Relaxed structures from a DFT study of an adlayer of atomic Al on Mo(321)

They can include metastable forms and reference structures, such as a clean host or a free molecule. Learned potentials proposed many of the starting structures, and made any amorphous part.

A slab (Al12Mo66), relaxed in rev-vdW-DF2 with the first 30 atoms held:
78
Lattice="9.9571 0 0 -1.9914 11.1768 0 0 0 25" pbc="T T F"
Mo 0 0 6
Mo 7.966 1.863 6
Mo 5.974 3.726 6
Mo 3.983 5.588 6
Mo 1.991 7.451 6
Mo 0 9.314 6
Mo 2.987 0.532 6.841
Mo 0.996 2.395 6.841
Mo 8.961 4.258 6.841
Mo 6.97 6.121 6.841
Mo 4.978 7.983 6.841
Mo 2.987 9.846 6.841
Mo 5.974 1.065 7.683
Mo 3.983 2.927 7.683
Mo 1.991 4.79 7.683
Mo 0 6.653 7.683
Mo 7.966 8.516 7.683
Mo 5.974 10.379 7.683
Mo 8.961 1.597 8.525
Mo 6.97 3.46 8.525
Mo 4.978 5.322 8.525
Mo 2.987 7.185 8.525
Mo 0.996 9.048 8.525
Mo -0.996 10.911 8.525
Mo 3.983 0.266 9.366
Mo 1.991 2.129 9.366
Mo 0 3.992 9.366
Mo 7.966 5.854 9.366
Mo 5.974 7.717 9.366
Mo 3.983 9.58 9.366
Mo 6.968 0.791 10.202
Mo 4.977 2.653 10.203
Mo 2.986 4.516 10.202
Mo 0.994 6.379 10.202
Mo -0.997 8.242 10.202
Mo 6.968 10.104 10.201
Mo 0.034 1.327 11.044
Mo 8 3.19 11.044
Mo 6.008 5.052 11.044
Mo 4.017 6.915 11.044
Mo 2.025 8.778 11.044
Mo 0.034 10.64 11.044
Mo 3.008 1.834 11.909
Mo 1.017 3.697 11.909
Mo -0.974 5.559 11.91
Mo 6.992 7.423 11.909
Mo 5 9.286 11.91
Mo 3.009 11.148 11.91
Mo 7.955 0.525 12.693
Mo 5.963 2.388 12.695
Mo 3.971 4.251 12.695
Mo 1.98 6.113 12.693
Mo -0.01 7.976 12.694
Mo 7.954 9.838 12.694
Mo 1.006 1.044 13.536
Mo 8.972 2.907 13.538
Mo 6.98 4.77 13.539
Mo 4.989 6.633 13.538
Mo 2.998 8.495 13.539
Mo 1.006 10.358 13.539
Mo 4.088 1.559 14.42
Mo 2.098 3.422 14.421
Mo 0.107 5.286 14.421
Mo 8.072 7.149 14.419
Mo 6.083 9.012 14.421
Mo 4.089 10.876 14.421
Al 8.815 0.397 15.217
Al 6.825 2.26 15.219
Al 4.833 4.119 15.219
Al 2.843 5.986 15.216
Al 0.852 7.847 15.218
Al -1.14 9.707 15.219
Al 1.978 1.092 16.064
Al -0.009 2.96 16.067
Al 7.959 4.826 16.067
Al 5.967 6.688 16.066
Al 3.975 8.551 16.067
Al 1.982 10.41 16.068

A slab (Al13Mo66), relaxed in rev-vdW-DF2 with the first 30 atoms held:
79
Lattice="9.9571 0 0 -1.9914 11.1768 0 0 0 25" pbc="T T F"
Mo 0 0 6
Mo 7.966 1.863 6
Mo 5.974 3.726 6
Mo 3.983 5.588 6
Mo 1.991 7.451 6
Mo 0 9.314 6
Mo 2.987 0.532 6.841
Mo 0.996 2.395 6.841
Mo 8.961 4.258 6.841
Mo 6.97 6.121 6.841
Mo 4.978 7.983 6.841
Mo 2.987 9.846 6.841
Mo 5.974 1.065 7.683
Mo 3.983 2.927 7.683
Mo 1.991 4.79 7.683
Mo 0 6.653 7.683
Mo 7.966 8.516 7.683
Mo 5.974 10.379 7.683
Mo 8.961 1.597 8.525
Mo 6.97 3.46 8.525
Mo 4.978 5.322 8.525
Mo 2.987 7.185 8.525
Mo 0.996 9.048 8.525
Mo -0.996 10.911 8.525
Mo 3.983 0.266 9.366
Mo 1.991 2.129 9.366
Mo 0 3.992 9.366
Mo 7.966 5.854 9.366
Mo 5.974 7.717 9.366
Mo 3.983 9.58 9.366
Mo 6.972 0.789 10.197
Mo 4.98 2.658 10.199
Mo 2.985 4.516 10.203
Mo 0.996 6.375 10.202
Mo -0.995 8.24 10.205
Mo 6.973 10.102 10.204
Mo 0.036 1.326 11.043
Mo 7.999 3.191 11.046
Mo 6.007 5.057 11.043
Mo 4.017 6.915 11.044
Mo 2.027 8.774 11.04
Mo 0.036 10.637 11.044
Mo 3.007 1.835 11.908
Mo 1.015 3.699 11.909
Mo -0.973 5.556 11.911
Mo 6.994 7.423 11.922
Mo 5.008 9.277 11.904
Mo 3.01 11.148 11.898
Mo 7.962 0.528 12.693
Mo 5.966 2.396 12.686
Mo 3.975 4.258 12.691
Mo 1.982 6.117 12.701
Mo -0.008 7.97 12.698
Mo 7.954 9.838 12.698
Mo 1.022 1.035 13.534
Mo 6.986 4.776 13.541
Mo 3.001 8.492 13.535
Mo 1.013 10.353 13.538
Mo 8.969 2.903 13.557
Mo 4.993 6.636 13.553
Mo 4.044 10.894 14.341
Mo 4.066 1.572 14.381
Mo 2.091 3.419 14.418
Mo 0.11 5.281 14.429
Mo 8.08 7.146 14.429
Mo 6.059 9.027 14.455
Al 8.907 0.404 15.193
Al 6.827 2.225 15.211
Al 4.842 4.092 15.209
Al 2.824 5.919 15.221
Al 0.877 7.841 15.221
Al -1.116 9.678 15.208
Al 2.016 1.089 16.069
Al 0.008 2.941 16.083
Al 7.976 4.777 16.073
Al 6.014 6.62 16.058
Al 3.904 8.342 16.054
Al 2.031 10.446 16.092
Al 4.929 10.677 16.82

A slab (Al13Mo66), relaxed in rev-vdW-DF2 with the first 30 atoms held:
79
Lattice="9.9571 0 0 -1.9914 11.1768 0 0 0 25" pbc="T T F"
Mo 0 0 6
Mo 7.966 1.863 6
Mo 5.974 3.726 6
Mo 3.983 5.588 6
Mo 1.991 7.451 6
Mo 0 9.314 6
Mo 2.987 0.532 6.841
Mo 0.996 2.395 6.841
Mo 8.961 4.258 6.841
Mo 6.97 6.121 6.841
Mo 4.978 7.983 6.841
Mo 2.987 9.846 6.841
Mo 5.974 1.065 7.683
Mo 3.983 2.927 7.683
Mo 1.991 4.79 7.683
Mo 0 6.653 7.683
Mo 7.966 8.516 7.683
Mo 5.974 10.379 7.683
Mo 8.961 1.597 8.525
Mo 6.97 3.46 8.525
Mo 4.978 5.322 8.525
Mo 2.987 7.185 8.525
Mo 0.996 9.048 8.525
Mo -0.996 10.911 8.525
Mo 3.983 0.266 9.366
Mo 1.991 2.129 9.366
Mo 0 3.992 9.366
Mo 7.966 5.854 9.366
Mo 5.974 7.717 9.366
Mo 3.983 9.58 9.366
Mo 6.971 0.789 10.197
Mo 4.979 2.658 10.198
Mo 2.985 4.516 10.203
Mo 0.995 6.375 10.201
Mo -0.996 8.24 10.205
Mo 6.972 10.102 10.204
Mo 0.035 1.327 11.043
Mo 7.998 3.191 11.046
Mo 6.007 5.057 11.043
Mo 4.016 6.915 11.044
Mo 2.026 8.775 11.04
Mo 0.035 10.637 11.044
Mo 3.006 1.835 11.908
Mo 1.014 3.699 11.909
Mo -0.974 5.556 11.911
Mo 6.993 7.423 11.922
Mo 5.007 9.277 11.904
Mo 3.008 11.149 11.898
Mo 7.96 0.528 12.693
Mo 5.965 2.396 12.686
Mo 3.974 4.258 12.69
Mo 1.981 6.117 12.701
Mo -0.01 7.97 12.697
Mo 7.953 9.838 12.697
Mo 1.02 1.035 13.534
Mo 6.984 4.777 13.541
Mo 2.999 8.492 13.535
Mo 1.012 10.353 13.539
Mo 8.967 2.903 13.557
Mo 4.991 6.637 13.553
Mo 4.042 10.895 14.341
Mo 4.064 1.573 14.381
Mo 2.089 3.42 14.416
Mo 0.108 5.282 14.428
Mo 8.078 7.147 14.428
Mo 6.057 9.027 14.454
Al 8.904 0.406 15.193
Al 6.825 2.226 15.211
Al 4.839 4.094 15.208
Al 2.822 5.921 15.221
Al 0.874 7.842 15.221
Al -1.118 9.679 15.208
Al 2.014 1.092 16.07
Al 0.007 2.943 16.084
Al 7.973 4.779 16.074
Al 6.012 6.623 16.059
Al 3.901 8.345 16.054
Al 2.03 10.45 16.095
Al 4.924 10.681 16.821

A slab (Al13Mo66), relaxed in rev-vdW-DF2 with the first 30 atoms held:
79
Lattice="9.9571 0 0 -1.9914 11.1768 0 0 0 25" pbc="T T F"
Mo 0 0 6
Mo 7.966 1.863 6
Mo 5.974 3.726 6
Mo 3.983 5.588 6
Mo 1.991 7.451 6
Mo 0 9.314 6
Mo 2.987 0.532 6.841
Mo 0.996 2.395 6.841
Mo 8.961 4.258 6.841
Mo 6.97 6.121 6.841
Mo 4.978 7.983 6.841
Mo 2.987 9.846 6.841
Mo 5.974 1.065 7.683
Mo 3.983 2.927 7.683
Mo 1.991 4.79 7.683
Mo 0 6.653 7.683
Mo 7.966 8.516 7.683
Mo 5.974 10.379 7.683
Mo 8.961 1.597 8.525
Mo 6.97 3.46 8.525
Mo 4.978 5.322 8.525
Mo 2.987 7.185 8.525
Mo 0.996 9.048 8.525
Mo -0.996 10.911 8.525
Mo 3.983 0.266 9.366
Mo 1.991 2.129 9.366
Mo 0 3.992 9.366
Mo 7.966 5.854 9.366
Mo 5.974 7.717 9.366
Mo 3.983 9.58 9.366
Mo 6.972 0.788 10.204
Mo 4.98 2.651 10.197
Mo 2.988 4.52 10.198
Mo 0.994 6.379 10.203
Mo -0.996 8.237 10.201
Mo 6.97 10.103 10.205
Mo 0.035 1.323 11.044
Mo 8.001 3.189 11.043
Mo 6.006 5.054 11.046
Mo 4.015 6.92 11.043
Mo 2.025 8.777 11.045
Mo 0.034 10.637 11.04
Mo 3.009 1.835 11.899
Mo 1.014 3.697 11.908
Mo -0.978 5.561 11.908
Mo 6.991 7.419 11.91
Mo 5.001 9.285 11.922
Mo 3.015 11.14 11.904
Mo 7.953 0.523 12.698
Mo 5.969 2.391 12.692
Mo 3.973 4.259 12.686
Mo 1.981 6.121 12.69
Mo -0.011 7.98 12.7
Mo 7.956 9.833 12.697
Mo 1.012 1.039 13.54
Mo 8.985 2.898 13.534
Mo 4.992 6.639 13.541
Mo 1.008 10.356 13.534
Mo 6.975 4.766 13.556
Mo 2.999 8.499 13.554
Mo 4.043 1.581 14.343
Mo 2.072 3.435 14.381
Mo 0.096 5.283 14.417
Mo 8.073 7.143 14.428
Mo 6.087 9.009 14.43
Mo 4.066 10.889 14.453
Al 8.837 0.365 15.208
Al 6.912 2.269 15.191
Al 4.834 4.09 15.211
Al 2.847 5.955 15.207
Al 0.829 7.782 15.221
Al -1.117 9.705 15.221
Al 2.03 1.135 16.096
Al 0.02 2.954 16.07
Al 7.97 4.805 16.084
Al 5.982 6.641 16.073
Al 4.022 8.483 16.057
Al 1.911 10.205 16.053
Al 4.928 1.36 16.823

A slab (Al13Mo66), relaxed in rev-vdW-DF2 with the first 30 atoms held:
79
Lattice="9.9571 0 0 -1.9914 11.1768 0 0 0 25" pbc="T T F"
Mo 0 0 6
Mo 7.966 1.863 6
Mo 5.974 3.726 6
Mo 3.983 5.588 6
Mo 1.991 7.451 6
Mo 0 9.314 6
Mo 2.987 0.532 6.841
Mo 0.996 2.395 6.841
Mo 8.961 4.258 6.841
Mo 6.97 6.121 6.841
Mo 4.978 7.983 6.841
Mo 2.987 9.846 6.841
Mo 5.974 1.065 7.683
Mo 3.983 2.927 7.683
Mo 1.991 4.79 7.683
Mo 0 6.653 7.683
Mo 7.966 8.516 7.683
Mo 5.974 10.379 7.683
Mo 8.961 1.597 8.525
Mo 6.97 3.46 8.525
Mo 4.978 5.322 8.525
Mo 2.987 7.185 8.525
Mo 0.996 9.048 8.525
Mo -0.996 10.911 8.525
Mo 3.983 0.266 9.366
Mo 1.991 2.129 9.366
Mo 0 3.992 9.366
Mo 7.966 5.854 9.366
Mo 5.974 7.717 9.366
Mo 3.983 9.58 9.366
Mo 6.97 0.787 10.191
Mo 4.979 2.662 10.189
Mo 2.987 4.526 10.208
Mo 0.999 6.388 10.208
Mo -0.997 8.238 10.207
Mo 6.973 10.102 10.2
Mo 0.04 1.326 11.043
Mo 8.005 3.196 11.042
Mo 0.038 10.627 11.043
Mo 6.004 5.063 11.051
Mo 4.025 6.914 11.07
Mo 2.031 8.773 11.058
Mo 3.007 1.836 11.881
Mo 1.011 3.704 11.9
Mo -0.973 5.555 11.9
Mo 6.986 7.425 11.938
Mo 5.015 9.276 11.908
Mo 3.001 11.157 11.886
Mo 7.966 0.537 12.673
Mo 5.959 2.403 12.663
Mo 3.972 4.26 12.69
Mo 1.968 6.114 12.715
Mo -0.036 7.968 12.721
Mo 7.954 9.847 12.696
Mo 1.037 1.047 13.536
Mo 8.987 2.894 13.539
Mo 6.97 4.774 13.544
Mo 2.988 8.501 13.546
Mo 1.008 10.366 13.539
Mo 4.997 6.655 13.617
Mo 4.033 10.897 14.301
Mo 4.094 1.584 14.391
Mo 2.097 3.387 14.384
Mo 0.096 5.237 14.438
Mo 8.045 7.151 14.391
Mo 6.095 9.056 14.446
Al 6.877 2.223 15.134
Al 8.908 0.387 15.176
Al 4.879 4.089 15.189
Al 2.807 5.844 15.233
Al 0.822 7.711 15.229
Al -1.102 9.649 15.209
Al 7.965 4.639 15.981
Al 4.215 8.001 15.992
Al 2.116 9.98 15.972
Al 2.126 0.992 16.063
Al 0.085 2.844 16.062
Al 4.948 10.402 16.796
Al 5.092 1.122 16.874

A slab (Al14Mo66), relaxed in rev-vdW-DF2 with the first 30 atoms held:
80
Lattice="9.9571 0 0 -1.9914 11.1768 0 0 0 25" pbc="T T F"
Mo 0 0 6
Mo 7.966 1.863 6
Mo 5.974 3.726 6
Mo 3.983 5.588 6
Mo 1.991 7.451 6
Mo 0 9.314 6
Mo 2.987 0.532 6.841
Mo 0.996 2.395 6.841
Mo 8.961 4.258 6.841
Mo 6.97 6.121 6.841
Mo 4.978 7.983 6.841
Mo 2.987 9.846 6.841
Mo 5.974 1.065 7.683
Mo 3.983 2.927 7.683
Mo 1.991 4.79 7.683
Mo 0 6.653 7.683
Mo 7.966 8.516 7.683
Mo 5.974 10.379 7.683
Mo 8.961 1.597 8.525
Mo 6.97 3.46 8.525
Mo 4.978 5.322 8.525
Mo 2.987 7.185 8.525
Mo 0.996 9.048 8.525
Mo -0.996 10.911 8.525
Mo 3.983 0.266 9.366
Mo 1.991 2.129 9.366
Mo 0 3.992 9.366
Mo 7.966 5.854 9.366
Mo 5.974 7.717 9.366
Mo 3.983 9.58 9.366
Mo 6.971 0.787 10.2
Mo 4.982 2.66 10.196
Mo 2.987 4.519 10.204
Mo 0.994 6.377 10.203
Mo -0.999 8.238 10.208
Mo 6.97 10.1 10.209
Mo 0.034 1.323 11.041
Mo 8.001 3.195 11.048
Mo 6.003 5.062 11.047
Mo 4.016 6.917 11.047
Mo 2.026 8.774 11.039
Mo 0.032 10.632 11.032
Mo 3.009 1.837 11.886
Mo 1.014 3.701 11.902
Mo -0.979 5.559 11.908
Mo 6.988 7.429 11.933
Mo 5.009 9.278 11.915
Mo 3.006 11.153 11.893
Mo 7.96 0.528 12.698
Mo 5.959 2.4 12.686
Mo 3.973 4.258 12.7
Mo 1.98 6.115 12.7
Mo -0.016 7.973 12.698
Mo 7.947 9.838 12.716
Mo 1.039 1.04 13.517
Mo 8.985 2.9 13.544
Mo 2.991 8.492 13.536
Mo 1.009 10.361 13.509
Mo 6.977 4.771 13.558
Mo 4.988 6.647 13.559
Mo 4.012 10.884 14.336
Mo 4.064 1.578 14.407
Mo 2.088 3.408 14.395
Mo 0.101 5.264 14.419
Mo 8.074 7.15 14.438
Mo 6.068 9.049 14.509
Al 6.914 2.209 15.149
Al 8.967 0.4 15.187
Al 4.86 4.055 15.223
Al 2.833 5.879 15.22
Al 0.853 7.751 15.211
Al -1.063 9.667 15.213
Al 3.934 8.296 16.044
Al 1.935 10.193 16.007
Al 2.009 1.079 16.078
Al 0.038 2.935 16.092
Al 7.99 4.754 16.077
Al 6.022 6.545 16.055
Al 4.999 10.663 16.833
Al 5.058 1.277 16.92

A slab (Al14Mo66), relaxed in rev-vdW-DF2 with the first 30 atoms held:
80
Lattice="9.9571 0 0 -1.9914 11.1768 0 0 0 25" pbc="T T F"
Mo 0 0 6
Mo 7.966 1.863 6
Mo 5.974 3.726 6
Mo 3.983 5.588 6
Mo 1.991 7.451 6
Mo 0 9.314 6
Mo 2.987 0.532 6.841
Mo 0.996 2.395 6.841
Mo 8.961 4.258 6.841
Mo 6.97 6.121 6.841
Mo 4.978 7.983 6.841
Mo 2.987 9.846 6.841
Mo 5.974 1.065 7.683
Mo 3.983 2.927 7.683
Mo 1.991 4.79 7.683
Mo 0 6.653 7.683
Mo 7.966 8.516 7.683
Mo 5.974 10.379 7.683
Mo 8.961 1.597 8.525
Mo 6.97 3.46 8.525
Mo 4.978 5.322 8.525
Mo 2.987 7.185 8.525
Mo 0.996 9.048 8.525
Mo -0.996 10.911 8.525
Mo 3.983 0.266 9.366
Mo 1.991 2.129 9.366
Mo 0 3.992 9.366
Mo 7.966 5.854 9.366
Mo 5.974 7.717 9.366
Mo 3.983 9.58 9.366
Mo 6.967 0.787 10.207
Mo 4.979 2.648 10.209
Mo 2.989 4.513 10.2
Mo 0.999 6.386 10.196
Mo -0.996 8.244 10.203
Mo 6.968 10.102 10.202
Mo 0.034 1.323 11.039
Mo 7.998 3.18 11.032
Mo 6.008 5.048 11.042
Mo 4.018 6.92 11.047
Mo 2.02 8.788 11.047
Mo 0.033 10.642 11.047
Mo 3.017 1.827 11.915
Mo 1.014 3.702 11.893
Mo -0.974 5.563 11.886
Mo 6.988 7.427 11.902
Mo 4.995 9.284 11.908
Mo 3.005 11.155 11.933
Mo 7.95 0.522 12.697
Mo 5.956 2.387 12.715
Mo 3.977 4.254 12.698
Mo 1.977 6.126 12.686
Mo -0.009 7.984 12.699
Mo 7.955 9.841 12.699
Mo 1 1.04 13.536
Mo 8.974 2.91 13.511
Mo 7.013 4.766 13.518
Mo 5.003 6.626 13.544
Mo 2.995 8.497 13.557
Mo 1.005 10.373 13.559
Mo 2.022 3.433 14.337
Mo 0.082 5.305 14.406
Mo 8.063 7.134 14.395
Mo 6.075 8.99 14.418
Mo 4.091 10.876 14.437
Mo 4.077 1.597 14.509
Al 2.93 5.936 15.149
Al 8.818 0.301 15.211
Al 6.899 2.217 15.213
Al 4.981 4.127 15.186
Al 0.876 7.782 15.222
Al -1.152 9.605 15.22
Al 1.943 0.843 16.044
Al -0.054 2.742 16.009
Al 7.986 4.805 16.078
Al 6.014 6.66 16.092
Al 4.008 8.479 16.077
Al 2.041 10.27 16.055
Al 3.005 3.209 16.834
Al 1.075 5.005 16.922

A slab (Al14Mo66), relaxed in rev-vdW-DF2 with the first 30 atoms held:
80
Lattice="9.9571 0 0 -1.9914 11.1768 0 0 0 25" pbc="T T F"
Mo 0 0 6
Mo 7.966 1.863 6
Mo 5.974 3.726 6
Mo 3.983 5.588 6
Mo 1.991 7.451 6
Mo 0 9.314 6
Mo 2.987 0.532 6.841
Mo 0.996 2.395 6.841
Mo 8.961 4.258 6.841
Mo 6.97 6.121 6.841
Mo 4.978 7.983 6.841
Mo 2.987 9.846 6.841
Mo 5.974 1.065 7.683
Mo 3.983 2.927 7.683
Mo 1.991 4.79 7.683
Mo 0 6.653 7.683
Mo 7.966 8.516 7.683
Mo 5.974 10.379 7.683
Mo 8.961 1.597 8.525
Mo 6.97 3.46 8.525
Mo 4.978 5.322 8.525
Mo 2.987 7.185 8.525
Mo 0.996 9.048 8.525
Mo -0.996 10.911 8.525
Mo 3.983 0.266 9.366
Mo 1.991 2.129 9.366
Mo 0 3.992 9.366
Mo 7.966 5.854 9.366
Mo 5.974 7.717 9.366
Mo 3.983 9.58 9.366
Mo 6.971 0.789 10.198
Mo 4.98 2.655 10.199
Mo 2.986 4.514 10.207
Mo 0.998 6.372 10.205
Mo -0.993 8.239 10.2
Mo 6.974 10.108 10.2
Mo 0.034 1.333 11.046
Mo 7.997 3.19 11.048
Mo 6.006 5.052 11.039
Mo 4.017 6.91 11.044
Mo 2.025 8.775 11.04
Mo 0.033 10.639 11.05
Mo 3.006 1.832 11.909
Mo 1.014 3.701 11.926
Mo -0.966 5.549 11.904
Mo 6.992 7.424 11.903
Mo 5.005 9.277 11.899
Mo 3.004 11.152 11.893
Mo 7.961 0.536 12.693
Mo 5.965 2.398 12.694
Mo 3.975 4.253 12.695
Mo 1.979 6.117 12.707
Mo -0.004 7.975 12.7
Mo 7.952 9.847 12.688
Mo 1.021 1.041 13.543
Mo 6.986 4.775 13.536
Mo 3.013 8.486 13.523
Mo 8.963 2.906 13.573
Mo 4.992 6.635 13.552
Mo 1.006 10.351 13.557
Mo 8.018 7.174 14.328
Mo 4.039 10.881 14.339
Mo 4.068 1.566 14.383
Mo 2.096 3.413 14.425
Mo 6.031 9.038 14.417
Mo 0.082 5.299 14.473
Al 8.914 0.364 15.184
Al 6.797 2.139 15.22
Al 4.871 4.073 15.21
Al 2.844 5.875 15.216
Al 0.973 7.846 15.2
Al -1.112 9.636 15.198
Al 3.938 8.287 16.042
Al 2.047 1.033 16.076
Al 0.063 2.855 16.069
Al 7.899 4.538 16.055
Al 6.079 6.617 16.071
Al 2.063 10.419 16.109
Al -1.027 6.89 16.78
Al 4.952 10.615 16.807

A slab (Al16Mo66), relaxed in rev-vdW-DF2 with the first 30 atoms held:
82
Lattice="9.9571 0 0 -1.9914 11.1768 0 0 0 25" pbc="T T F"
Mo 0 0 6
Mo 7.966 1.863 6
Mo 5.974 3.726 6
Mo 3.983 5.588 6
Mo 1.991 7.451 6
Mo 0 9.314 6
Mo 2.987 0.532 6.841
Mo 0.996 2.395 6.841
Mo 8.961 4.258 6.841
Mo 6.97 6.121 6.841
Mo 4.978 7.983 6.841
Mo 2.987 9.846 6.841
Mo 5.974 1.065 7.683
Mo 3.983 2.927 7.683
Mo 1.991 4.79 7.683
Mo 0 6.653 7.683
Mo 7.966 8.516 7.683
Mo 5.974 10.379 7.683
Mo 8.961 1.597 8.525
Mo 6.97 3.46 8.525
Mo 4.978 5.322 8.525
Mo 2.987 7.185 8.525
Mo 0.996 9.048 8.525
Mo -0.996 10.911 8.525
Mo 3.983 0.266 9.366
Mo 1.991 2.129 9.366
Mo 0 3.992 9.366
Mo 7.966 5.854 9.366
Mo 5.974 7.717 9.366
Mo 3.983 9.58 9.366
Mo 6.967 0.792 10.21
Mo 4.976 2.652 10.213
Mo 2.987 4.513 10.203
Mo 0.998 6.384 10.196
Mo -0.992 8.247 10.198
Mo 6.973 10.109 10.201
Mo 0.031 1.329 11.046
Mo 7.995 3.182 11.036
Mo 6.005 5.045 11.032
Mo 4.014 6.912 11.034
Mo 2.024 8.79 11.047
Mo 0.034 10.652 11.053
Mo 3.006 1.838 11.925
Mo 1.013 3.704 11.896
Mo -0.973 5.565 11.885
Mo 6.989 7.434 11.882
Mo 4.997 9.289 11.888
Mo 3 11.164 11.929
Mo 7.948 0.523 12.71
Mo 5.948 2.388 12.719
Mo 3.965 4.258 12.71
Mo 1.977 6.133 12.692
Mo -0.009 7.992 12.692
Mo 7.949 9.845 12.705
Mo 8.967 2.917 13.526
Mo 6.998 4.772 13.507
Mo 5.024 6.639 13.519
Mo 3.039 8.497 13.537
Mo 0.999 1.047 13.564
Mo 1.022 10.365 13.566
Mo 2.015 3.474 14.363
Mo 0.051 5.309 14.39
Mo 8.044 7.121 14.397
Mo 6.083 8.986 14.429
Mo 4.083 10.844 14.419
Mo 4.049 1.585 14.525
Al 1 7.778 15.145
Al 8.85 0.239 15.226
Al 6.885 2.094 15.205
Al 4.986 4.026 15.174
Al 3.009 5.941 15.156
Al -1.039 9.566 15.152
Al 0.007 2.653 16.012
Al 7.951 4.515 16.004
Al 5.951 6.415 16.036
Al 1.952 0.763 16.077
Al 4.059 8.466 16.111
Al 2.078 10.237 16.076
Al 2.996 3.143 16.872
Al -0.886 6.846 16.945
Al 1.117 5.017 16.955
Al 7.09 8.669 16.965

A slab (Al16Mo66), relaxed in rev-vdW-DF2 with the first 30 atoms held:
82
Lattice="9.9571 0 0 -1.9914 11.1768 0 0 0 25" pbc="T T F"
Mo 0 0 6
Mo 7.966 1.863 6
Mo 5.974 3.726 6
Mo 3.983 5.588 6
Mo 1.991 7.451 6
Mo 0 9.314 6
Mo 2.987 0.532 6.841
Mo 0.996 2.395 6.841
Mo 8.961 4.258 6.841
Mo 6.97 6.121 6.841
Mo 4.978 7.983 6.841
Mo 2.987 9.846 6.841
Mo 5.974 1.065 7.683
Mo 3.983 2.927 7.683
Mo 1.991 4.79 7.683
Mo 0 6.653 7.683
Mo 7.966 8.516 7.683
Mo 5.974 10.379 7.683
Mo 8.961 1.597 8.525
Mo 6.97 3.46 8.525
Mo 4.978 5.322 8.525
Mo 2.987 7.185 8.525
Mo 0.996 9.048 8.525
Mo -0.996 10.911 8.525
Mo 3.983 0.266 9.366
Mo 1.991 2.129 9.366
Mo 0 3.992 9.366
Mo 7.966 5.854 9.366
Mo 5.974 7.717 9.366
Mo 3.983 9.58 9.366
Mo 6.972 0.79 10.208
Mo 4.98 2.649 10.198
Mo 2.989 4.523 10.2
Mo 0.998 6.378 10.208
Mo -0.994 8.237 10.198
Mo 6.971 10.111 10.2
Mo 0.026 1.329 11.041
Mo 8 3.188 11.049
Mo 6.011 5.054 11.043
Mo 4.009 6.917 11.041
Mo 2.026 8.776 11.049
Mo 0.037 10.642 11.043
Mo 3.001 1.841 11.887
Mo 1.014 3.707 11.906
Mo -0.966 5.556 11.91
Mo 6.983 7.429 11.887
Mo 4.996 9.295 11.906
Mo 3.017 11.144 11.91
Mo 7.951 0.533 12.721
Mo 5.968 2.393 12.699
Mo 3.965 4.261 12.681
Mo 1.977 6.121 12.721
Mo -0.006 7.982 12.699
Mo 7.947 9.849 12.681
Mo 1.012 1.046 13.537
Mo 6.986 4.753 13.546
Mo 4.995 6.635 13.537
Mo 1.012 10.341 13.546
Mo 9.005 2.917 13.554
Mo 3.031 8.505 13.554
Mo 4.012 1.545 14.325
Mo 7.995 7.133 14.325
Mo 2.081 3.444 14.406
Mo 6.064 9.032 14.406
Mo 0.079 5.29 14.478
Mo 4.062 10.879 14.478
Al 4.917 3.956 15.123
Al -1.057 9.544 15.123
Al 8.922 0.275 15.221
Al 6.95 2.124 15.169
Al 2.947 5.864 15.221
Al 0.976 7.713 15.169
Al 2.023 0.746 16.012
Al 6.006 6.334 16.012
Al 0.142 2.717 16.063
Al 7.999 4.458 16.067
Al 4.125 8.305 16.063
Al 2.025 10.047 16.067
Al 4.955 1.267 16.837
Al -1.019 6.855 16.837
Al 3.046 3.081 16.911
Al 7.029 8.669 16.911

A slab (Al16Mo66), relaxed in rev-vdW-DF2 with the first 30 atoms held:
82
Lattice="9.9571 0 0 -1.9914 11.1768 0 0 0 25" pbc="T T F"
Mo 0 0 6
Mo 7.966 1.863 6
Mo 5.974 3.726 6
Mo 3.983 5.588 6
Mo 1.991 7.451 6
Mo 0 9.314 6
Mo 2.987 0.532 6.841
Mo 0.996 2.395 6.841
Mo 8.961 4.258 6.841
Mo 6.97 6.121 6.841
Mo 4.978 7.983 6.841
Mo 2.987 9.846 6.841
Mo 5.974 1.065 7.683
Mo 3.983 2.927 7.683
Mo 1.991 4.79 7.683
Mo 0 6.653 7.683
Mo 7.966 8.516 7.683
Mo 5.974 10.379 7.683
Mo 8.961 1.597 8.525
Mo 6.97 3.46 8.525
Mo 4.978 5.322 8.525
Mo 2.987 7.185 8.525
Mo 0.996 9.048 8.525
Mo -0.996 10.911 8.525
Mo 3.983 0.266 9.366
Mo 1.991 2.129 9.366
Mo 0 3.992 9.366
Mo 7.966 5.854 9.366
Mo 5.974 7.717 9.366
Mo 3.983 9.58 9.366
Mo 6.972 0.792 10.2
Mo 4.979 2.655 10.202
Mo 2.99 4.516 10.201
Mo 0.997 6.381 10.203
Mo -0.994 8.242 10.201
Mo 6.975 10.102 10.199
Mo 0.036 1.32 11.042
Mo 7.998 3.188 11.045
Mo 6.009 5.053 11.048
Mo 4.016 6.917 11.046
Mo 2.026 8.778 11.042
Mo 0.039 10.638 11.044
Mo 3.003 1.84 11.902
Mo 1.011 3.7 11.884
Mo -0.969 5.563 11.914
Mo 7.004 7.417 11.905
Mo 5.006 9.279 11.902
Mo 3.003 11.15 11.908
Mo 7.955 0.52 12.695
Mo 5.963 2.39 12.707
Mo 3.975 4.262 12.703
Mo 1.985 6.121 12.697
Mo -0.001 7.983 12.693
Mo 7.968 9.844 12.694
Mo 8.98 2.901 13.531
Mo 6.992 4.766 13.544
Mo 1.018 1.044 13.554
Mo 4.999 6.629 13.563
Mo 3.018 8.508 13.56
Mo 1.034 10.362 13.557
Mo 4.063 1.586 14.414
Mo 2.053 3.457 14.37
Mo 0.078 5.299 14.397
Mo 8.065 7.15 14.436
Mo 6.067 9.017 14.376
Mo 4.077 10.899 14.415
Al 8.845 0.421 15.195
Al 6.859 2.262 15.227
Al 4.89 4.094 15.197
Al 2.863 5.962 15.216
Al 0.849 7.822 15.211
Al -1.127 9.686 15.208
Al 1.955 1.019 16.074
Al -0.023 2.962 16.078
Al 7.976 4.816 16.083
Al 5.969 6.627 16.081
Al 3.947 8.488 16.085
Al 1.984 10.378 16.101
Al 2.64 3.605 16.988
Al 6.333 9.524 16.988
Al 6.444 0.136 17.21
Al 4.559 1.879 17.195
